Relaxed surfaces of PbHgS2 (R-3m)

Miller indices refer to the conventional cell with roughly a = 4.1 Å, c = 19.9 Å. A slab's termination, or an adsorbate's site, needn't be the most stable one. Unless it was free, the lattice is the bulk crystal's, which may come from another functional.

A (11-23) slab (14 Hg, 14 Pb and 28 S atoms), relaxed in r2SCAN+rVV10 with the first 22 atoms held:
56
Lattice="7.0382 0 0 -2.3461 13.6292 0 0 0 27.9955" pbc="T T F"
S 2.346 4.104 11.533
S 1.173 10.918 11.533
Pb 0 2.423 12.058
Pb -1.173 9.238 12.058
S 4.692 0.742 12.583
S 3.519 7.557 12.583
Hg 1.173 6.133 13.028
Hg 0 12.948 13.028
S 5.865 4.71 13.473
S 4.692 11.524 13.473
Pb 3.519 3.029 13.998
Pb 2.346 9.843 13.998
S 1.173 1.348 14.523
S 0 8.163 14.523
Hg 4.692 6.739 14.967
Hg 3.519 13.554 14.967
S 2.346 5.315 15.412
S 1.173 12.13 15.412
Pb 0 3.635 15.937
Pb -1.173 10.449 15.937
S 4.692 1.954 16.462
S 3.519 8.768 16.462
S 3.98 1.814 6.841
Hg 3.623 4.037 7.414
Pb 6.52 1.294 7.709
S 0.711 9.941 7.865
Pb -1.306 8.178 8.147
S 2.849 6.118 8.194
Hg 0.957 4.938 9.146
S 2.764 13.101 9.058
Hg -0.069 11.813 9.151
S 6.143 3.402 9.424
S 4.517 9.983 9.644
Pb 3.656 1.578 9.949
Pb 2.147 8.779 10.023
S 1.42 0.071 10.438
S -0.507 6.841 10.471
Hg 4.45 5.488 11.037
Hg 3.641 12.328 11.252
Hg 1.051 7.359 16.744
Hg 2.589 0.569 16.958
S -1.839 12.846 17.524
S 5.618 5.987 17.558
Pb 3.382 4.479 18.047
Pb 2.545 10.908 17.972
S 0.175 9.704 18.352
S 0.895 2.656 18.572
Hg 6.081 1.12 18.85
Hg 4.761 7.874 18.845
S 1.928 6.586 18.938
Pb -1.04 11.509 19.849
S 1.843 13.569 19.802
S 3.981 9.746 20.13
Pb 0.518 4.764 20.287
Hg 3.415 2.021 20.581
S 3.058 4.244 21.154

A (11-23) slab (7 Hg, 7 Pb and 14 S atoms), relaxed in r2SCAN+rVV10 with the first 10 atoms held:
28
Lattice="6.9148 0 0 1.194 6.9362 0 0 0 27.4705" pbc="T T F"
S 1.258 4.545 11.614
Hg 2.263 1.991 12.058
S 4.462 6.374 12.503
Pb 5.721 3.776 13.028
S 6.979 1.179 13.553
Hg 2.263 5.562 13.998
S 3.268 3.008 14.442
Pb 4.527 0.411 14.967
S 6.979 4.75 15.492
Hg 1.069 2.196 15.937
S 6.19 6.792 7.029
Pb 0.769 0.283 7.057
S 2.75 4.877 8.15
Hg 4.33 1.437 8.59
Pb 7.209 4.033 9.109
S 1.092 1.448 9.472
Hg 3.621 5.539 10.333
S 4.411 2.727 10.588
Pb 5.931 0.294 11.207
S 3.335 6.738 16.343
Pb 4.482 3.931 17.021
S 5.66 1.409 17.178
S 2.183 3.007 18.327
Pb 3.241 0.606 18.69
Hg 6.754 2.056 19.783
S 5.511 4.107 19.798
Hg 7.437 5.451 19.816
S 0.959 0.059 20.455

A (10-17) slab (14 Hg, 14 Pb and 28 S atoms), relaxed in r2SCAN+rVV10 with the first 26 atoms held:
56
Lattice="8.1271 0 0 -2.0318 10.4755 0 0 0 29.7162" pbc="T T F"
S 0 8.463 11.58
S 4.064 8.463 11.58
Hg 2.032 6.617 12.021
Hg 6.095 6.617 12.021
S 0 4.771 12.462
S 4.064 4.771 12.462
Pb 2.032 2.758 13.114
Pb 6.095 2.758 13.114
S 0 0.746 13.766
S 4.064 0.746 13.766
Hg 0 9.375 14.206
Hg 4.064 9.375 14.206
S 2.032 7.53 14.647
S 6.095 7.53 14.647
Pb 0 5.517 15.299
Pb 4.064 5.517 15.299
S 2.032 3.504 15.951
S 6.095 3.504 15.951
Hg 0 1.658 16.391
Hg 4.064 1.658 16.391
S 0 10.288 16.832
S 4.064 10.288 16.832
Pb 2.032 8.275 17.484
Pb 6.095 8.275 17.484
S 0 6.263 18.136
S 4.064 6.263 18.136
S 0.036 2.742 7.269
S 4.098 0.093 7.643
Hg 1.999 1.338 7.615
Hg 6.186 1.352 7.583
S 6.179 9.595 8.204
Pb -0.02 7.806 8.828
Pb 4.176 7.753 8.854
S 2.18 5.481 9.381
S 6.198 6.002 9.381
Hg 0.065 3.924 9.73
Hg 4.017 3.929 9.869
S 5.906 2.361 10.223
S 1.98 1.904 10.458
Pb 4.075 0.121 10.867
Pb -2.003 10.474 10.902
Hg 2.077 4.452 18.519
Hg 6.13 4.533 18.763
S 4.191 2.763 19.125
S -0.04 2.445 19.168
Pb 6.144 0.492 19.567
Pb 2.079 0.507 19.827
S 6.117 9.223 20.176
S 2.066 8.564 20.595
Hg 0.014 7.179 20.833
Hg 4.135 7.176 20.798
S 1.966 4.928 21.171
S 6.143 5.796 21.328
Pb 3.953 3.244 21.837
Pb 0.123 3.13 21.863
S 2.088 1.41 22.404

A (10-11) slab (8 Hg, 8 Pb and 16 S atoms), relaxed in r2SCAN+rVV10 with the first 14 atoms held:
32
Lattice="6.9148 0 0 2.388 7.7683 0 0 0 28.273" pbc="T T F"
Pb 1.194 1.759 11.515
Pb 2.388 5.643 11.515
S 3.646 3.13 12.357
S 4.84 7.014 12.357
Hg 4.651 0.696 13.247
Hg 5.845 4.58 13.247
S 6.85 2.145 14.137
S 8.044 6.03 14.137
Pb 2.388 3.517 14.978
Pb 3.582 7.401 14.978
S 3.646 1.005 15.82
S 4.84 4.889 15.82
Hg 5.845 2.454 16.71
Hg 7.039 6.338 16.71
S 6.579 6.524 7.679
Pb 7.898 4.05 7.972
Pb 6.464 0.033 8.138
S 3.128 5.477 8.746
S 2.605 1.753 8.989
Hg 4.562 2.912 9.755
Hg 5.633 6.89 9.913
S 6.643 4.023 10.424
S 5.813 0.316 10.794
S 6.88 0 17.403
S 1.387 3.827 17.614
Pb 3.62 5.226 18.35
Pb 2.379 1.384 18.564
S 4.775 2.807 19.056
S 6.621 6.465 19.642
Hg 5.935 0.408 20.121
Hg 7.017 4.09 20.172
S 0.764 1.877 20.995

A (01-15) slab (12 Hg, 12 Pb and 24 S atoms), relaxed in r2SCAN+rVV10 with the first 22 atoms held:
48
Lattice="8.1271 0 0 2.0318 8.7585 0 0 0 30.1013" pbc="T T F"
S 4.064 5.212 11.694
S 8.127 5.212 11.694
Hg 4.064 2.533 12.437
Hg 8.127 2.533 12.437
S 2.032 8.613 13.181
S 6.095 8.613 13.181
Pb 2.032 5.734 13.744
Pb 6.095 5.734 13.744
S 2.032 2.855 14.307
S 6.095 2.855 14.307
Hg 2.032 0.176 15.051
Hg 6.095 0.176 15.051
S 4.064 6.256 15.794
S 8.127 6.256 15.794
Pb 4.064 3.377 16.357
Pb 8.127 3.377 16.357
S 4.064 0.499 16.921
S 8.127 0.499 16.921
Hg 2.032 6.578 17.664
Hg 6.095 6.578 17.664
S 2.032 3.9 18.408
S 6.095 3.9 18.408
S 7.269 4.812 6.929
Hg 8.663 6.485 7.774
S 2.993 4.554 7.961
Hg 5.215 5.466 8.127
Pb 3.662 1.739 8.39
Pb 7.727 2.071 8.444
S 1.948 8.073 8.814
S 5.999 7.721 9.117
Hg 1.912 4.875 10.137
S 5.628 2.203 10.214
S 1.644 2.057 10.271
Pb 8.058 8.178 10.972
Pb 4.069 7.978 11.059
Pb 6.089 1.133 19.042
Pb 2.101 0.933 19.13
S 8.515 7.055 19.83
S 4.531 6.908 19.887
Hg 8.247 4.236 19.964
S 4.16 1.39 20.985
S 8.211 1.039 21.287
Pb 2.431 7.04 21.658
Pb 6.497 7.372 21.712
Hg 4.943 3.645 21.974
S 7.166 4.557 22.14
Hg 1.496 2.626 22.327
S 2.89 4.299 23.173

A (10-14) slab (5 Hg, 5 Pb and 10 S atoms), relaxed in r2SCAN+rVV10:
20
Lattice="4.0635 0 0 0 8.0204 0 0 0 25.9938" pbc="T T F"
Pb 2.032 1.754 7.165
S 0 4.058 7.204
Hg 2.032 5.796 7.443
S 0 7.702 7.386
S 2.032 1.779 9.869
Pb 0 3.853 10.022
Hg 0 7.857 10.055
S 2.032 5.968 10.168
S 0 0.144 12.774
Hg 2.032 1.951 12.997
Pb 2.032 5.962 12.997
S 0 3.759 13.22
S 2.032 5.955 15.826
Hg 0 4.066 15.938
Pb 0 0.05 15.972
S 2.032 2.124 16.125
S 0 4.222 18.608
Hg 2.032 6.128 18.551
Pb 2.032 2.149 18.829
S 0 7.865 18.79

A (11-26) slab (7 Hg, 7 Pb and 14 S atoms), relaxed in r2SCAN+rVV10 with the first 10 atoms held:
28
Lattice="7.0382 0 0 2.3461 7.6696 0 0 0 26.3394" pbc="T T F"
Pb 5.865 0.134 11.447
Hg 7.038 3.969 11.447
S 2.346 5.234 12.237
S 1.173 1.628 12.379
Hg 3.519 2.893 13.17
Pb 4.692 6.727 13.17
S 5.865 4.158 13.96
S 4.692 0.551 14.103
Hg 7.038 1.816 14.893
Pb 8.211 5.651 14.893
S 5.243 5.033 7.157
Pb 5.813 2.481 7.818
Hg 7.226 5.995 8.041
S 2.235 7.046 8.709
S 8.021 3.338 8.975
Hg 3.676 5.099 9.444
Pb 2.264 1.15 9.762
S 4.487 2.739 10.275
S 5.978 6.2 10.693
S 3.407 7.255 15.646
S 2.551 3.046 16.065
Pb 4.774 4.636 16.577
Hg 3.362 0.686 16.896
S 6.055 2.448 17.365
S 7.149 6.408 17.631
Hg 9.197 7.46 18.298
Pb 1.225 3.305 18.521
S 1.796 0.752 19.183
